Relaxed structures from a DFT study of Cl at the coincidence interface of Rh(111) with two sheets of graphene

They can include metastable forms and reference structures, such as a clean host or a free molecule. Learned potentials proposed many of the starting structures, and made any amorphous part.

A periodic cell (ClRh108), relaxed in r2SCAN+rVV10:
109
Lattice="11.362 0 0 0 11.362 0 0 0 11.362" pbc="T T T"
Rh 7.572 7.576 -0.001
Cl 1.892 1.895 1.893
Rh 4.032 1.894 1.894
Rh 7.573 1.895 1.893
Rh 11.113 1.895 1.893
Rh 5.713 3.828 1.893
Rh 9.432 3.828 1.893
Rh 1.892 4.035 1.894
Rh 3.824 5.716 1.893
Rh 7.573 5.689 1.893
Rh 11.32 5.717 1.893
Rh 1.892 7.575 1.893
Rh 5.686 7.576 1.893
Rh 9.459 7.576 1.894
Rh 3.825 9.435 1.893
Rh 11.321 9.435 1.893
Rh 7.572 9.463 1.893
Rh 1.892 11.117 1.893
Rh 5.713 11.323 1.894
Rh 9.432 11.324 1.893
Rh 5.714 1.894 3.826
Rh 9.433 1.895 3.827
Rh 3.814 3.817 3.815
Rh 7.573 3.799 3.797
Rh 11.331 3.816 3.816
Rh 1.892 5.716 3.826
Rh 5.689 5.692 3.794
Rh 9.456 5.693 3.795
Rh 3.796 7.576 3.798
Rh 7.573 7.575 3.788
Rh 11.35 7.576 3.797
Rh 1.892 9.435 3.826
Rh 5.689 9.459 3.794
Rh 9.456 9.459 3.795
Rh 3.813 11.335 3.816
Rh 11.332 11.335 3.815
Rh 7.573 11.353 3.797
Rh 1.893 1.895 4.033
Rh 3.824 1.895 5.715
Rh 7.573 1.895 5.688
Rh 11.32 1.895 5.714
Rh 1.892 3.828 5.715
Rh 5.689 3.795 5.691
Rh 9.457 3.796 5.692
Rh 3.792 5.692 5.691
Rh 7.573 5.686 5.685
Rh 11.352 5.693 5.692
Rh 1.892 7.576 5.688
Rh 5.684 7.575 5.685
Rh 9.462 7.576 5.685
Rh 3.792 9.459 5.691
Rh 7.572 9.465 5.685
Rh 11.353 9.459 5.691
Rh 1.892 11.324 5.715
Rh 5.688 11.357 5.691
Rh 9.456 11.356 5.691
Rh 7.573 -0.001 7.574
Rh 1.892 1.895 7.575
Rh 5.686 1.895 7.574
Rh 9.46 1.894 7.574
Rh 3.795 3.799 7.574
Rh 7.573 3.791 7.574
Rh 11.35 3.798 7.574
Rh 1.892 5.689 7.574
Rh 5.683 5.686 7.574
Rh 9.462 5.687 7.575
Rh 3.786 7.574 7.574
Rh 7.573 7.576 7.574
Rh 11.359 7.577 7.574
Rh 1.891 9.463 7.574
Rh 5.683 9.465 7.574
Rh 9.463 9.466 7.574
Rh 3.795 11.354 7.574
Rh 11.35 11.353 7.574
Rh 3.825 1.895 9.434
Rh 11.322 1.895 9.433
Rh 1.891 3.828 9.434
Rh 1.892 11.324 9.434
Rh 7.572 1.895 9.461
Rh 5.69 3.796 9.458
Rh 9.457 3.795 9.458
Rh 3.792 5.692 9.458
Rh 7.573 5.687 9.464
Rh 11.353 5.693 9.457
Rh 1.892 7.576 9.461
Rh 5.683 7.575 9.463
Rh 9.462 7.577 9.464
Rh 3.793 9.458 9.457
Rh 7.573 9.465 9.464
Rh 11.353 9.459 9.458
Rh 5.689 11.355 9.457
Rh 9.456 11.357 9.458
Rh 1.891 1.895 11.115
Rh 5.712 1.894 11.322
Rh 9.431 1.895 11.323
Rh 3.814 3.817 11.334
Rh 11.332 3.817 11.333
Rh 1.892 5.716 11.322
Rh 1.892 9.436 11.323
Rh 3.814 11.335 11.333
Rh 11.332 11.335 11.334
Rh 7.572 3.798 11.351
Rh 5.689 5.693 11.354
Rh 9.456 5.693 11.354
Rh 3.795 7.576 11.352
Rh 11.349 7.576 11.351
Rh 5.689 9.459 11.354
Rh 9.456 9.46 11.355
Rh 7.572 11.352 11.351

A periodic cell (ClRh107), relaxed in r2SCAN+rVV10:
108
Lattice="11.362 0 0 0 11.362 0 0 0 11.362" pbc="T T T"
Rh 3.799 0.016 0.009
Rh 11.353 0.015 0.009
Rh 1.895 1.897 0.009
Rh 5.674 1.914 0.009
Rh 9.477 1.914 0.009
Rh 0.007 3.792 0.009
Rh 3.782 3.793 0.008
Rh 7.576 3.77 0.009
Rh 1.893 5.665 0.009
Rh 5.681 5.679 0.008
Rh 9.47 5.678 0.009
Rh 0.002 7.572 0.009
Rh 3.786 7.573 0.008
Rh 7.576 7.556 0.009
Rh 5.633 9.435 0.009
Rh 9.517 9.436 0.009
Rh 1.894 9.473 0.009
Cl 7.57 10.867 0.006
Rh 1.895 0.004 1.903
Rh 5.652 0.03 1.933
Rh 9.499 0.029 1.931
Rh 0.004 1.899 1.905
Rh 3.784 1.899 1.906
Rh 7.575 1.914 1.91
Rh 1.894 3.789 1.909
Rh 5.68 3.788 1.903
Rh 9.471 3.788 1.904
Rh 0.004 5.683 1.905
Rh 3.786 5.681 1.904
Rh 7.576 5.678 1.903
Rh 1.895 7.576 1.901
Rh 5.669 7.558 1.914
Rh 9.482 7.557 1.915
Rh 0.008 9.467 1.907
Rh 3.782 9.466 1.908
Rh 7.576 9.434 1.952
Rh 0.008 0 3.803
Rh 3.781 0 3.804
Rh 7.576 0.015 3.786
Rh 1.895 1.9 3.8
Rh 5.678 1.899 3.8
Rh 9.472 1.899 3.799
Rh 0.001 3.79 3.797
Rh 3.788 3.793 3.796
Rh 7.576 3.792 3.802
Rh 1.894 5.683 3.797
Rh 5.68 5.683 3.798
Rh 9.471 5.682 3.8
Rh 0.005 7.575 3.801
Rh 3.783 7.574 3.801
Rh 7.576 7.572 3.798
Rh 1.895 9.468 3.794
Rh 5.677 9.466 3.803
Rh 9.474 9.468 3.803
Rh 5.681 0.003 5.69
Rh 9.471 0.004 5.69
Rh 0.004 1.9 5.691
Rh 3.784 1.9 5.689
Rh 7.576 1.897 5.69
Rh 1.895 3.792 5.69
Rh 5.676 3.789 5.69
Rh 9.476 3.789 5.689
Rh 0.002 5.682 5.689
Rh 3.787 5.683 5.69
Rh 7.575 5.665 5.689
Rh 1.895 7.574 5.69
Rh 5.683 7.575 5.69
Rh 9.468 7.575 5.689
Rh -0.001 9.467 5.69
Rh 3.79 9.467 5.69
Rh 7.576 9.473 5.689
Rh 1.894 11.36 5.69
Rh 0.009 0 7.576
Rh 3.781 -0.001 7.577
Rh 7.576 0.015 7.594
Rh 1.894 1.9 7.579
Rh 5.679 1.899 7.579
Rh 9.472 1.899 7.58
Rh 0 3.793 7.583
Rh 3.789 3.791 7.583
Rh 7.575 3.793 7.577
Rh 1.895 5.683 7.582
Rh 5.68 5.683 7.58
Rh 9.471 5.681 7.581
Rh 0.005 7.574 7.578
Rh 3.784 7.576 7.579
Rh 7.576 7.572 7.58
Rh 1.895 9.467 7.586
Rh 5.678 9.467 7.576
Rh 9.475 9.466 7.576
Rh 5.651 0.03 9.447
Rh 9.499 0.029 9.448
Rh 7.577 9.434 9.427
Rh 1.895 0.004 9.477
Rh 0.004 1.899 9.474
Rh 3.784 1.9 9.474
Rh 7.576 1.914 9.47
Rh 1.894 3.789 9.47
Rh 5.68 3.788 9.475
Rh 9.471 3.787 9.476
Rh 0.003 5.683 9.475
Rh 3.785 5.683 9.475
Rh 7.575 5.679 9.476
Rh 1.895 7.575 9.478
Rh 5.67 7.558 9.465
Rh 9.481 7.558 9.464
Rh 0.007 9.466 9.472
Rh 3.781 9.466 9.473

A periodic cell (C64Rh91), relaxed in r2SCAN+rVV10 with the first 45 atoms held:
155
Lattice="9.3746 2.3196 0 -6.6962 6.9589 0 0 0 22.1977" pbc="T T T"
C -3.356 3.497 15.655
C 5.347 3.485 15.655
C 4 3.873 15.656
C 6.356 4.457 15.656
C 3.663 5.233 15.655
C 4.673 6.205 15.656
C 5.68 2.144 15.91
C 3.005 2.914 15.913
C 7.684 4.075 15.913
C -2.361 4.456 15.91
C 2.336 5.615 15.91
C 4.34 7.546 15.913
C 4.676 1.186 16.094
C 3.344 1.572 16.113
C 7.012 1.767 16.105
C -0.698 2.72 16.113
C 8.012 2.727 16.094
C 1.674 3.304 16.094
C -1.03 4.066 16.094
C 1.343 4.65 16.105
C -2.7 5.798 16.105
C -4.032 6.185 16.094
C 2.008 6.963 16.094
C 3.008 7.923 16.113
C 2.346 0.584 16.37
C 0.992 0.979 16.419
C 0.657 2.349 16.37
C 9.347 2.323 16.37
C -0.012 5.023 16.354
C -0.347 6.391 16.391
C -1.7 6.785 16.354
C 0.67 7.366 16.354
Rh 0.968 2.531 18.628
Rh 9.034 2.502 18.628
Rh -0.329 4.842 18.623
Rh -4.348 7.182 18.628
Rh -1.699 7.15 18.623
Rh 0.985 7.182 18.623
Rh -1.703 2.513 18.7
Rh 3.668 2.546 18.7
Rh 6.334 2.536 18.697
Rh -3.027 4.827 18.697
Rh 5.01 4.845 18.724
Rh 2.348 4.853 18.697
Rh 3.69 7.157 18.7
Rh 0.991 0.979 0.81
Rh 3.675 0.978 0.805
Rh -3.029 3.299 0.805
Rh -0.351 3.304 0.806
Rh 2.331 3.3 0.808
Rh 5.01 3.299 0.805
Rh 7.686 3.298 0.808
Rh -4.365 5.617 0.808
Rh -1.688 5.619 0.8
Rh 0.99 5.618 0.8
Rh 3.669 5.616 0.804
Rh -0.347 7.937 0.8
Rh 2.327 7.933 0.806
Rh -1.687 2.523 3.002
Rh 0.989 2.524 3.005
Rh 3.665 2.525 3.002
Rh 6.349 2.523 2.997
Rh 9.027 2.526 3.005
Rh -3.026 4.849 2.998
Rh -0.35 4.844 2.998
Rh 2.325 4.845 2.997
Rh 5.008 4.845 2.994
Rh -4.368 7.167 3.005
Rh -1.689 7.166 2.998
Rh 0.991 7.165 2.998
Rh 3.67 7.167 3.002
Rh -0.351 1.754 5.2
Rh 2.329 1.755 5.2
Rh 5.008 1.754 5.196
Rh -1.691 4.074 5.196
Rh 0.988 4.074 5.197
Rh 3.668 4.074 5.195
Rh 6.345 4.074 5.195
Rh -5.706 6.391 5.2
Rh -3.027 6.393 5.197
Rh -0.35 6.393 5.197
Rh 2.329 6.391 5.196
Rh 5.007 6.392 5.195
Rh 0.988 8.711 5.197
Rh 0.989 0.98 7.361
Rh 3.668 0.98 7.363
Rh -3.032 3.298 7.365
Rh -0.352 3.3 7.363
Rh 2.331 3.301 7.364
Rh 5.007 3.302 7.365
Rh 7.682 3.301 7.364
Rh -4.369 5.615 7.364
Rh -1.691 5.618 7.364
Rh 0.99 5.619 7.364
Rh 3.669 5.617 7.365
Rh -0.352 7.94 7.364
Rh 2.327 7.937 7.363
Rh -1.684 2.532 9.516
Rh 0.993 2.522 9.509
Rh 3.669 2.516 9.518
Rh 6.349 2.525 9.518
Rh 9.024 2.53 9.508
Rh -3.032 4.848 9.518
Rh -0.348 4.846 9.514
Rh 2.323 4.842 9.518
Rh 5.004 4.845 9.534
Rh -4.373 7.161 9.509
Rh -1.691 7.16 9.514
Rh 0.984 7.167 9.513
Rh 3.656 7.166 9.515
C 3.941 3.87 12.539
C 6.292 4.451 12.532
C 4.949 4.84 12.468
C 4.614 6.197 12.539
C 5.618 2.131 12.628
C 4.276 2.518 12.615
C -2.079 3.098 12.607
C 6.626 3.097 12.61
C 2.602 4.258 12.617
C -2.416 4.454 12.622
C -3.756 4.843 12.615
C 2.269 5.613 12.633
C 3.275 6.583 12.621
C 3.274 1.555 12.747
C -0.744 2.711 12.737
C 7.962 2.713 12.741
C 1.6 3.292 12.743
C -0.073 5.032 12.72
C -1.413 5.419 12.707
C 0.932 5.999 12.713
C -4.091 6.193 12.746
C -1.748 6.773 12.724
C 0.597 7.352 12.726
C -0.743 7.74 12.712
C -0.409 1.359 12.8
C 1.935 1.941 12.805
C 0.261 3.678 12.753
C -5.429 6.579 12.808
C -3.087 7.16 12.76
C 2.942 7.932 12.75
C 1.602 8.319 12.76
C 0.931 0.973 12.859
Rh -0.34 1.75 20.843
Rh 2.323 1.747 20.843
Rh 5.011 1.739 20.833
Rh -1.677 4.081 20.833
Rh 0.986 4.06 20.824
Rh 3.66 4.064 20.843
Rh 6.36 4.067 20.843
Rh -5.707 6.402 20.844
Rh -3.035 6.403 20.824
Rh -0.348 6.392 20.824
Rh 2.317 6.397 20.833
Rh 5.007 6.404 20.843
Rh 1.005 8.713 20.824

A periodic cell (C64ClRh90), relaxed in r2SCAN+rVV10 with the first 45 atoms held:
155
Lattice="9.3746 2.3196 0 -6.6962 6.9589 0 0 0 22.1977" pbc="T T T"
C -3.356 3.497 15.655
C 5.347 3.485 15.655
C 4 3.873 15.656
C 6.356 4.457 15.656
C 3.663 5.233 15.655
C 4.673 6.205 15.656
C 5.68 2.144 15.91
C 3.005 2.914 15.913
C 7.684 4.075 15.913
C -2.361 4.456 15.91
C 2.336 5.615 15.91
C 4.34 7.546 15.913
C 4.676 1.186 16.094
C 3.344 1.572 16.113
C 7.012 1.767 16.105
C -0.698 2.72 16.113
C 8.012 2.727 16.094
C 1.674 3.304 16.094
C -1.03 4.066 16.094
C 1.343 4.65 16.105
C -2.7 5.798 16.105
C -4.032 6.185 16.094
C 2.008 6.963 16.094
C 3.008 7.923 16.113
C 2.346 0.584 16.37
C 0.992 0.979 16.419
C 0.657 2.349 16.37
C 9.347 2.323 16.37
C -0.012 5.023 16.354
C -0.347 6.391 16.391
C -1.7 6.785 16.354
C 0.67 7.366 16.354
Rh 0.968 2.531 18.628
Rh 9.034 2.502 18.628
Rh -0.329 4.842 18.623
Rh -4.348 7.182 18.628
Rh -1.699 7.15 18.623
Rh 0.985 7.182 18.623
Rh -1.703 2.513 18.7
Rh 3.668 2.546 18.7
Rh 6.334 2.536 18.697
Rh -3.027 4.827 18.697
Rh 5.01 4.845 18.724
Rh 2.348 4.853 18.697
Rh 3.69 7.157 18.7
Rh 0.988 0.986 0.798
Rh 3.673 0.984 0.796
Rh -3.034 3.307 0.795
Rh -0.355 3.311 0.795
Rh 2.328 3.306 0.798
Rh 5.007 3.306 0.794
Rh 7.682 3.305 0.799
Rh -4.369 5.626 0.8
Rh -1.693 5.625 0.794
Rh 0.986 5.624 0.789
Rh 3.666 5.623 0.796
Rh -0.352 7.943 0.789
Rh 2.323 7.94 0.795
Rh -1.692 2.532 2.988
Rh 0.981 2.537 2.988
Rh 3.66 2.537 2.984
Rh 6.344 2.533 2.983
Rh 9.021 2.536 2.99
Rh -3.04 4.854 2.992
Rh -0.355 4.853 2.98
Rh 2.319 4.854 2.986
Rh 5.001 4.852 2.98
Rh -4.375 7.183 2.997
Rh -1.688 7.173 2.988
Rh 0.988 7.174 2.98
Rh 3.662 7.175 2.985
Rh -0.359 1.765 5.181
Rh 2.318 1.76 5.166
Rh 4.994 1.773 5.172
Rh -1.694 4.083 5.18
Rh 0.984 4.086 5.175
Rh 3.658 4.087 5.182
Rh 6.336 4.085 5.179
Rh -5.715 6.399 5.182
Rh -3.038 6.407 5.179
Rh -0.371 6.413 5.166
Rh 2.325 6.402 5.175
Rh 5.008 6.406 5.166
Rh 0.98 8.723 5.177
Rh 0.983 0.999 7.334
Rh 3.652 1 7.329
Rh -3.039 3.314 7.34
Rh -0.339 3.321 7.341
Rh 4.986 3.322 7.348
Rh 7.678 3.314 7.339
Rh -4.378 5.628 7.337
Rh -1.699 5.633 7.336
Rh 0.988 5.634 7.309
Rh 2.325 7.936 7.336
Rh -0.363 7.956 7.335
Rh 2.321 3.332 7.358
Rh 3.647 5.62 7.36
Rh -1.706 2.539 9.497
Rh 0.971 2.507 9.482
Rh 3.676 2.513 9.479
Rh 6.34 2.537 9.495
Rh 9.026 2.553 9.49
Rh -3.043 4.866 9.488
Rh -0.434 4.864 9.499
Rh 5.023 4.856 9.486
Rh -4.378 7.183 9.487
Rh -1.714 7.199 9.482
Rh 0.971 7.25 9.494
Rh 3.691 7.198 9.483
Cl 1.814 5.141 10.173
C 4.973 4.693 12.535
C 5.985 5.662 12.549
C 6.653 2.949 12.626
C -2.048 2.956 12.625
C 5.312 3.337 12.577
C 7.658 3.919 12.647
C -3.725 4.694 12.606
C 4.305 7.399 12.646
C -0.38 1.214 12.735
C 4.308 2.372 12.657
C 2.968 2.762 12.74
C 3.635 5.078 12.689
C -2.72 5.658 12.718
C -5.402 6.432 12.709
C 3.301 6.432 12.733
C -3.057 7.011 12.734
C -4.397 7.399 12.715
C -2.052 7.977 12.739
C 2.633 9.138 12.743
C 1.965 1.793 12.774
C 0.626 2.181 12.803
C -1.047 3.919 12.796
C 2.636 4.113 12.828
C -1.383 5.272 12.832
C -0.714 7.592 12.828
C 1.629 8.171 12.813
C 0.289 8.559 12.774
C 0.292 3.533 12.893
C -0.379 6.239 12.936
C 1.966 6.819 12.884
C 1.299 4.497 12.971
C 0.962 5.853 12.988
Rh 5.009 1.742 20.828
Rh -0.342 1.753 20.838
Rh 2.32 1.751 20.835
Rh -1.679 4.085 20.829
Rh 0.983 4.064 20.819
Rh 3.657 4.068 20.838
Rh 6.359 4.071 20.839
Rh -5.709 6.405 20.839
Rh -3.036 6.406 20.822
Rh -0.349 6.396 20.816
Rh 2.315 6.4 20.828
Rh 5.005 6.407 20.834
Rh 1.003 8.717 20.82

A periodic cell (C64ClRh90), relaxed in r2SCAN+rVV10 with the first 45 atoms held:
155
Lattice="9.3746 2.3196 0 -6.6962 6.9589 0 0 0 22.1977" pbc="T T T"
C -3.356 3.497 15.655
C 5.347 3.485 15.655
C 4 3.873 15.656
C 6.356 4.457 15.656
C 3.663 5.233 15.655
C 4.673 6.205 15.656
C 5.68 2.144 15.91
C 3.005 2.914 15.913
C 7.684 4.075 15.913
C -2.361 4.456 15.91
C 2.336 5.615 15.91
C 4.34 7.546 15.913
C 4.676 1.186 16.094
C 3.344 1.572 16.113
C 7.012 1.767 16.105
C -0.698 2.72 16.113
C 8.012 2.727 16.094
C 1.674 3.304 16.094
C -1.03 4.066 16.094
C 1.343 4.65 16.105
C -2.7 5.798 16.105
C -4.032 6.185 16.094
C 2.008 6.963 16.094
C 3.008 7.923 16.113
C 2.346 0.584 16.37
C 0.992 0.979 16.419
C 0.657 2.349 16.37
C 9.347 2.323 16.37
C -0.012 5.023 16.354
C -0.347 6.391 16.391
C -1.7 6.785 16.354
C 0.67 7.366 16.354
Rh 0.968 2.531 18.628
Rh 9.034 2.502 18.628
Rh -0.329 4.842 18.623
Rh -4.348 7.182 18.628
Rh -1.699 7.15 18.623
Rh 0.985 7.182 18.623
Rh -1.703 2.513 18.7
Rh 3.668 2.546 18.7
Rh 6.334 2.536 18.697
Rh -3.027 4.827 18.697
Rh 5.01 4.845 18.724
Rh 2.348 4.853 18.697
Rh 3.69 7.157 18.7
Rh 0.983 0.977 0.801
Rh 3.669 0.976 0.795
Rh -3.035 3.3 0.797
Rh -0.36 3.302 0.799
Rh 2.323 3.297 0.798
Rh 5.003 3.298 0.796
Rh 7.678 3.298 0.798
Rh -4.371 5.615 0.799
Rh -1.694 5.616 0.794
Rh 0.983 5.615 0.79
Rh 3.663 5.614 0.794
Rh -0.354 7.936 0.79
Rh 2.32 7.931 0.797
Rh -1.704 2.516 2.997
Rh 0.98 2.521 2.987
Rh 3.654 2.522 2.99
Rh 6.336 2.516 2.983
Rh 9.016 2.523 2.992
Rh -0.353 4.838 2.992
Rh 2.318 4.842 2.982
Rh 4.994 4.841 2.976
Rh -3.037 4.853 2.992
Rh -4.38 7.166 2.988
Rh -1.7 7.164 2.981
Rh 0.981 7.162 2.984
Rh 3.657 7.165 2.988
Rh -0.363 1.75 5.185
Rh 2.315 1.754 5.177
Rh 4.991 1.752 5.18
Rh -1.706 4.071 5.182
Rh 0.965 4.077 5.167
Rh 3.656 4.066 5.181
Rh 6.338 4.069 5.164
Rh -5.721 6.384 5.181
Rh -3.044 6.376 5.168
Rh -0.367 6.394 5.181
Rh 2.313 6.385 5.179
Rh 4.991 6.376 5.17
Rh 0.972 8.707 5.179
Rh 0.985 0.986 7.332
Rh 3.647 0.982 7.32
Rh -3.046 3.285 7.336
Rh -0.361 3.298 7.339
Rh 2.328 3.296 7.338
Rh 7.666 3.301 7.336
Rh -4.386 5.602 7.332
Rh -1.713 5.621 7.343
Rh 0.97 5.615 7.338
Rh 3.657 5.595 7.346
Rh 2.311 7.934 7.336
Rh 4.974 3.285 7.367
Rh -0.386 7.947 7.351
Rh -1.692 2.526 9.494
Rh 6.373 2.53 9.477
Rh 8.985 2.517 9.487
Rh 0.947 2.558 9.496
Rh -3.053 4.827 9.492
Rh -0.372 4.862 9.487
Rh 2.297 4.884 9.482
Rh 5.006 4.852 9.489
Rh -4.444 7.068 9.489
Rh 3.64 7.148 9.491
Rh -1.701 7.152 9.506
Rh 0.966 7.162 9.495
Cl 3.259 2.104 10.171
C 5.119 4.649 12.533
C 4.786 6.01 12.537
C -1.905 2.913 12.607
C -2.243 4.269 12.632
C 6.463 4.264 12.573
C -3.583 4.66 12.614
C 2.442 5.424 12.637
C 3.447 6.396 12.599
C 8.137 2.527 12.738
C 6.796 2.913 12.666
C 4.117 3.684 12.695
C 2.777 4.07 12.723
C 0.1 4.845 12.733
C -1.241 5.234 12.729
C 1.104 5.812 12.707
C 0.769 7.166 12.724
C 3.115 7.748 12.713
C 1.775 8.133 12.738
C -0.234 1.174 12.813
C 5.789 1.948 12.765
C 4.454 2.337 12.849
C -0.57 2.526 12.753
C 0.435 3.492 12.792
C -3.917 6.007 12.792
C -5.256 6.393 12.827
C -1.575 6.587 12.813
C -0.57 7.553 12.792
C 1.104 0.787 12.926
C 1.774 3.107 12.867
C -2.914 6.974 12.901
C 3.451 1.369 12.982
C 2.108 1.755 12.981
Rh -0.343 1.749 20.84
Rh 2.319 1.746 20.838
Rh 5.007 1.737 20.829
Rh -1.681 4.08 20.832
Rh 0.982 4.059 20.816
Rh 3.657 4.061 20.839
Rh 6.356 4.065 20.834
Rh -5.712 6.4 20.839
Rh -3.04 6.402 20.817
Rh -0.352 6.39 20.82
Rh 2.313 6.397 20.829
Rh 5.003 6.403 20.838
Rh 1.001 8.711 20.82

A periodic cell (C64Rh91), relaxed in r2SCAN+rVV10 with the first 45 atoms held:
155
Lattice="9.3746 2.3196 0 -6.6962 6.9589 0 0 0 22.1977" pbc="T T T"
C -3.356 3.497 15.655
C 5.347 3.485 15.655
C 4 3.873 15.656
C 6.356 4.457 15.656
C 3.663 5.233 15.655
C 4.673 6.205 15.656
C 5.68 2.144 15.91
C 3.005 2.914 15.913
C 7.684 4.075 15.913
C -2.361 4.456 15.91
C 2.336 5.615 15.91
C 4.34 7.546 15.913
C 4.676 1.186 16.094
C 3.344 1.572 16.113
C 7.012 1.767 16.105
C -0.698 2.72 16.113
C 8.012 2.727 16.094
C 1.674 3.304 16.094
C -1.03 4.066 16.094
C 1.343 4.65 16.105
C -2.7 5.798 16.105
C -4.032 6.185 16.094
C 2.008 6.963 16.094
C 3.008 7.923 16.113
C 2.346 0.584 16.37
C 0.992 0.979 16.419
C 0.657 2.349 16.37
C 9.347 2.323 16.37
C -0.012 5.023 16.354
C -0.347 6.391 16.391
C -1.7 6.785 16.354
C 0.67 7.366 16.354
Rh 0.968 2.531 18.628
Rh 9.034 2.502 18.628
Rh -0.329 4.842 18.623
Rh -4.348 7.182 18.628
Rh -1.699 7.15 18.623
Rh 0.985 7.182 18.623
Rh -1.703 2.513 18.7
Rh 3.668 2.546 18.7
Rh 6.334 2.536 18.697
Rh -3.027 4.827 18.697
Rh 5.01 4.845 18.724
Rh 2.348 4.853 18.697
Rh 3.69 7.157 18.7
Rh 0.992 0.979 0.81
Rh 3.677 0.978 0.805
Rh -3.027 3.299 0.805
Rh -0.349 3.304 0.806
Rh 2.332 3.3 0.808
Rh 5.012 3.299 0.805
Rh 7.687 3.298 0.808
Rh -4.364 5.617 0.808
Rh -1.686 5.619 0.799
Rh 0.992 5.618 0.799
Rh 3.671 5.616 0.804
Rh -0.346 7.938 0.8
Rh 2.329 7.933 0.805
Rh -1.685 2.523 3.002
Rh 0.992 2.524 3.005
Rh 3.668 2.526 3.002
Rh 6.351 2.523 2.997
Rh 9.03 2.526 3.005
Rh -3.024 4.849 2.998
Rh -0.348 4.844 2.998
Rh 2.328 4.845 2.997
Rh 5.01 4.846 2.994
Rh -4.366 7.167 3.004
Rh -1.687 7.167 2.998
Rh 0.994 7.165 2.998
Rh 3.672 7.168 3.002
Rh -0.348 1.754 5.2
Rh 2.332 1.755 5.2
Rh 5.011 1.754 5.196
Rh -1.688 4.074 5.196
Rh 0.992 4.075 5.197
Rh 3.672 4.074 5.195
Rh 6.348 4.074 5.195
Rh -5.704 6.391 5.2
Rh -3.024 6.393 5.197
Rh -0.347 6.393 5.197
Rh 2.332 6.392 5.196
Rh 5.01 6.392 5.194
Rh 0.991 8.711 5.197
Rh 0.992 0.98 7.361
Rh 3.672 0.98 7.363
Rh -3.029 3.299 7.364
Rh -0.348 3.301 7.362
Rh 2.334 3.301 7.364
Rh 5.01 3.303 7.365
Rh 7.685 3.301 7.364
Rh -4.365 5.616 7.364
Rh -1.687 5.618 7.363
Rh 0.994 5.62 7.364
Rh 3.673 5.617 7.365
Rh -0.348 7.94 7.364
Rh 2.331 7.937 7.363
Rh -1.68 2.533 9.515
Rh 0.996 2.522 9.508
Rh 3.673 2.516 9.517
Rh 6.352 2.525 9.518
Rh 9.027 2.53 9.509
Rh -3.027 4.849 9.518
Rh -0.343 4.846 9.513
Rh 2.329 4.841 9.518
Rh 5.01 4.846 9.534
Rh -4.37 7.162 9.509
Rh -1.687 7.16 9.513
Rh 0.988 7.167 9.513
Rh 3.661 7.167 9.517
C 4.013 3.913 12.531
C 6.365 4.494 12.54
C 5.022 4.882 12.467
C 4.686 6.239 12.538
C 5.691 2.174 12.62
C 4.349 2.561 12.605
C -2.007 3.14 12.624
C 6.699 3.14 12.614
C 2.674 4.301 12.61
C -2.343 4.496 12.635
C -3.683 4.885 12.617
C 2.342 5.656 12.627
C 3.348 6.625 12.613
C 3.346 1.597 12.736
C 8.035 2.755 12.745
C 1.673 3.335 12.742
C -0.001 5.074 12.729
C -1.34 5.461 12.715
C 1.005 6.041 12.711
C -4.018 6.236 12.741
C -1.675 6.816 12.72
C 0.67 7.395 12.721
C -0.67 7.782 12.705
C 3.015 7.975 12.744
C -0.336 1.402 12.809
C 2.008 1.984 12.8
C -0.671 2.754 12.753
C 0.334 3.721 12.764
C -5.356 6.622 12.803
C -3.015 7.203 12.752
C 1.675 8.361 12.756
C 1.004 1.016 12.858
Rh -0.339 1.75 20.843
Rh 2.324 1.747 20.843
Rh 5.011 1.739 20.833
Rh -1.676 4.081 20.833
Rh 0.987 4.06 20.824
Rh 3.661 4.064 20.843
Rh 6.361 4.068 20.843
Rh -5.706 6.402 20.843
Rh -3.034 6.403 20.824
Rh -0.347 6.392 20.824
Rh 2.318 6.397 20.833
Rh 5.008 6.404 20.843
Rh 1.006 8.713 20.824
